Relaxed structures: Fm-3m Ca(100) on Fm-3m LaMg3(100)

9 cells of Ca(100) on 5 of LaMg3(100), with [01-1] along [01-3]; the film is strained by +0.2% and +0.2% in the plane and −0.4% along its normal. The learned potential PET-MAD placed the film on the substrate, for up to three pairs of terminations. DFT then relaxed up to 6 Å on each side of the interface, with the rest of the substrate held and the rest of the film rigid, and the same atoms of each slab alone.

The interface (Ca45La20Mg60), relaxed in r2SCAN+rVV10:
125
Lattice="5.2818 10.5636 0 -10.5636 5.2818 0 0 0 40.32" pbc="T T F"
La -10.557 5.279 6.878
La -5.276 5.279 6.878
La 0.006 5.279 6.878
La -5.276 10.561 6.878
La 0.006 10.561 6.878
Mg -2.644 2.638 7.149
Mg -7.926 7.92 7.149
Mg -2.644 7.92 7.149
Mg 2.638 7.919 7.149
Mg -2.644 13.201 7.149
Mg -0.003 2.638 8.805
Mg -7.912 5.282 8.806
Mg -2.63 5.282 8.806
Mg -5.285 7.92 8.805
Mg -0.003 7.92 8.805
Mg -7.912 10.564 8.806
Mg -2.63 10.564 8.806
Mg 2.652 10.564 8.806
Mg -5.285 13.202 8.805
Mg -0.003 13.202 8.805
Mg -10.56 5.279 10.628
Mg -5.278 5.279 10.628
Mg 0.004 5.279 10.628
Mg -5.278 10.561 10.628
Mg 0.004 10.561 10.628
La -2.646 2.643 10.678
La -7.928 7.924 10.678
La -2.646 7.924 10.678
La 2.636 7.924 10.678
La -2.646 13.206 10.678
Mg -5.282 2.641 12.484
Mg 0 2.641 12.484
Mg -7.923 5.282 12.484
Mg -2.641 5.282 12.484
Mg 2.641 5.282 12.484
Mg -5.282 7.923 12.484
Mg 0 7.923 12.484
Mg -2.641 10.564 12.484
Mg 2.641 10.564 12.484
Mg -5.282 13.204 12.484
La 0 0 14.352
Mg -2.641 2.641 14.352
La -5.282 5.282 14.352
La 0 5.282 14.352
Mg -7.923 7.923 14.352
Mg -2.641 7.923 14.352
Mg 2.641 7.923 14.352
La -5.282 10.564 14.352
La 0 10.564 14.352
Mg -2.641 13.204 14.352
Mg -0.001 2.642 16.213
Mg -2.636 5.237 16.228
Mg -7.929 5.326 16.225
Mg 2.658 5.354 16.188
Mg -5.238 7.929 16.225
Mg 0.068 7.906 16.187
Mg 2.623 10.496 16.187
Mg -2.642 10.565 16.213
Mg -5.353 13.224 16.188
Mg -0.043 13.2 16.227
La -2.671 2.558 17.985
Mg 0.103 5.28 18.032
La -2.56 7.893 17.981
La -7.892 8.007 17.978
Mg -0.008 10.459 18.028
Mg 5.176 10.573 18.035
Mg -5.278 10.669 18.034
La -2.726 13.238 17.981
La 2.639 7.925 18.145
Mg -5.282 5.281 18.175
Mg -2.417 5.172 19.839
Mg -8.143 5.401 19.836
Mg -5.173 8.145 19.838
Mg -0.117 12.974 19.837
Mg 0.007 2.653 19.865
Mg -2.642 10.566 19.863
Mg -0.051 7.696 20.171
Mg -7.697 10.519 20.166
Mg 2.385 10.611 20.175
Mg -5.237 13.443 20.167
Ca -0.237 0.41 22.211
Ca -3.285 2.896 22.24
Ca 0.222 4.886 22.225
Ca -2.899 7.29 22.241
Ca -7.303 7.685 22.235
Ca -0.421 10.334 22.234
Ca -4.885 10.797 22.216
Ca -2.399 13.839 22.233
Ca 2.636 7.927 22.361
Ca -5.296 5.301 25.059
Ca -7.382 10.456 25.149
Ca 2.088 10.695 25.148
Ca -5.169 13.764 25.146
Ca -0.126 7.386 25.152
Ca -1.621 3.732 25.375
Ca -8.976 6.867 25.371
Ca -3.717 8.976 25.373
Ca -1.574 12.189 25.377
Ca -0.89 0.897 28.038
Ca -4.411 2.658 28.038
Ca -7.932 4.418 28.038
Ca 0.871 4.418 28.038
Ca -2.651 6.179 28.038
Ca -6.172 7.939 28.038
Ca 2.631 7.939 28.038
Ca -0.89 9.7 28.038
Ca -4.411 11.46 28.038
Ca -1.771 3.537 30.788
Ca -5.292 5.297 30.788
Ca -8.813 7.058 30.788
Ca -0.01 7.058 30.788
Ca -3.531 8.818 30.788
Ca -7.052 10.579 30.788
Ca 1.751 10.579 30.788
Ca -1.771 12.339 30.788
Ca -5.292 14.1 30.788
Ca -0.887 0.895 33.46
Ca -4.408 2.656 33.46
Ca -7.929 4.416 33.46
Ca 0.874 4.416 33.46
Ca -2.647 6.177 33.46
Ca -6.168 7.938 33.46
Ca 2.635 7.938 33.46
Ca -0.887 9.698 33.46
Ca -4.408 11.459 33.46

The strained slab of Fm-3m Ca(100) alone (Ca45), relaxed in r2SCAN+rVV10:
45
Lattice="5.2818 10.5636 0 -10.5636 5.2818 0 0 0 24" pbc="T T F"
Ca -0.89 0.897 6.578
Ca -4.411 2.657 6.578
Ca -7.932 4.418 6.578
Ca 0.871 4.418 6.578
Ca -2.651 6.179 6.578
Ca -6.172 7.939 6.578
Ca 2.631 7.939 6.578
Ca -0.89 9.7 6.578
Ca -4.411 11.46 6.578
Ca -1.774 3.538 9.252
Ca -5.295 5.298 9.252
Ca -8.816 7.059 9.252
Ca -0.013 7.059 9.252
Ca -3.535 8.82 9.252
Ca -7.056 10.58 9.252
Ca 1.747 10.58 9.252
Ca -1.774 12.341 9.252
Ca -5.295 14.101 9.252
Ca -0.893 0.898 12
Ca -4.415 2.659 12
Ca -7.936 4.42 12
Ca 0.867 4.42 12
Ca -2.654 6.18 12
Ca -6.175 7.941 12
Ca 2.628 7.941 12
Ca -0.893 9.701 12
Ca -4.415 11.462 12
Ca -1.774 3.538 14.749
Ca -5.295 5.299 14.749
Ca -8.816 7.059 14.749
Ca -0.014 7.059 14.749
Ca -3.535 8.82 14.749
Ca -7.056 10.581 14.749
Ca 1.747 10.58 14.749
Ca -1.774 12.341 14.749
Ca -5.295 14.102 14.749
Ca -0.89 0.897 17.422
Ca -4.411 2.657 17.422
Ca -7.933 4.418 17.422
Ca 0.87 4.418 17.422
Ca -2.651 6.179 17.422
Ca -6.172 7.939 17.422
Ca 2.631 7.939 17.422
Ca -0.89 9.7 17.422
Ca -4.411 11.46 17.422

The interface (Ca45La20Mg60), relaxed in r2SCAN+rVV10:
125
Lattice="5.2818 10.5636 0 -10.5636 5.2818 0 0 0 40.32" pbc="T T F"
Mg -0.004 2.636 6.736
Mg -7.92 5.278 6.735
Mg -2.638 5.278 6.735
Mg -5.285 7.918 6.736
Mg -0.004 7.918 6.736
Mg -7.92 10.56 6.735
Mg -2.638 10.56 6.735
Mg 2.643 10.56 6.735
Mg -5.285 13.199 6.736
Mg -0.004 13.199 6.736
La -2.641 2.641 8.706
Mg -5.282 5.276 8.678
Mg 0 5.276 8.678
La -7.923 7.923 8.706
La -2.641 7.923 8.706
La 2.641 7.923 8.706
Mg -5.282 10.558 8.678
Mg 0 10.558 8.678
La -2.641 13.205 8.706
Mg -5.282 15.84 8.678
Mg -5.278 2.641 10.546
Mg 0.003 2.64 10.546
Mg -7.918 5.283 10.546
Mg -2.636 5.283 10.546
Mg -5.278 7.922 10.546
Mg 0.004 7.922 10.546
Mg -7.918 10.565 10.546
Mg -2.636 10.565 10.546
Mg 2.646 10.565 10.546
Mg -5.278 13.204 10.546
La 0 0 12.363
Mg -2.641 2.641 12.363
La -5.282 5.282 12.363
La 0 5.282 12.363
Mg -7.923 7.923 12.363
Mg -2.641 7.923 12.363
Mg 2.641 7.923 12.363
La -5.282 10.564 12.363
La 0 10.564 12.363
Mg -2.641 13.204 12.363
Mg -5.282 2.641 14.23
Mg 0 2.641 14.23
Mg -7.923 5.282 14.23
Mg -2.641 5.282 14.23
Mg 2.641 5.282 14.23
Mg -5.282 7.923 14.23
Mg 0 7.923 14.23
Mg -2.641 10.564 14.23
Mg 2.641 10.564 14.23
Mg -5.282 13.204 14.23
La -2.608 2.655 16.119
Mg -5.263 5.319 16.11
Mg -0.001 5.284 16.121
La -7.91 7.902 16.129
La -2.655 7.946 16.13
La 2.61 7.911 16.119
Mg -5.302 10.53 16.111
Mg -0.028 10.583 16.111
La -2.641 13.206 16.122
Mg -5.255 15.829 16.112
Mg -5.255 2.716 17.886
Mg -2.63 5.338 17.949
Mg 2.64 10.565 17.893
Mg -5.308 13.134 17.887
Mg 0.057 2.593 17.989
Mg -7.836 5.286 18.009
Mg -0.057 7.978 17.988
Mg -7.938 10.509 17.951
Mg -2.728 10.564 18.011
Mg -5.283 7.925 18.095
Mg -2.553 2.686 19.662
Mg 2.549 7.88 19.66
Mg -2.641 13.208 19.683
La -0.005 5.287 19.809
La -0.012 10.712 19.756
La -5.27 15.703 19.754
La -5.163 5.206 19.935
Mg -7.945 7.816 19.93
Mg -2.622 8.034 19.929
La -5.402 10.644 19.934
Ca -0.31 2.012 22.446
Ca 0.296 8.557 22.439
Ca -7.739 4.679 22.498
Ca -5.286 7.93 22.533
Ca -2.834 11.183 22.498
Ca -6.247 13.445 22.548
Ca -4.33 2.42 22.552
Ca 2.193 4.954 22.569
Ca -2.201 5.624 22.575
Ca -4.736 5.209 25.325
Ca 2.624 10.569 25.265
Ca -5.845 10.661 25.323
Ca -8.046 7.312 25.392
Ca -2.535 8.559 25.393
Ca -1.051 3.667 25.571
Ca 1.025 6.905 25.567
Ca -0.988 12.194 25.575
Ca -4.32 14.248 25.572
Ca -0.013 0.892 28.221
Ca -3.534 2.652 28.221
Ca -7.055 4.413 28.221
Ca 1.748 4.413 28.221
Ca -1.773 6.173 28.221
Ca -5.295 7.934 28.221
Ca 3.508 7.934 28.221
Ca -0.013 9.695 28.221
Ca -3.534 11.455 28.221
Ca -0.893 3.531 30.97
Ca -4.415 5.292 30.97
Ca -7.936 7.053 30.97
Ca 0.867 7.052 30.97
Ca -2.654 8.813 30.97
Ca -6.175 10.574 30.97
Ca 2.628 10.574 30.97
Ca -0.893 12.334 30.97
Ca -4.415 14.095 30.97
Ca -0.01 0.89 33.643
Ca -3.531 2.651 33.643
Ca -7.052 4.411 33.643
Ca 1.751 4.411 33.643
Ca -1.77 6.172 33.643
Ca -5.291 7.932 33.643
Ca 3.512 7.932 33.643
Ca -0.01 9.693 33.643
Ca -3.531 11.453 33.643
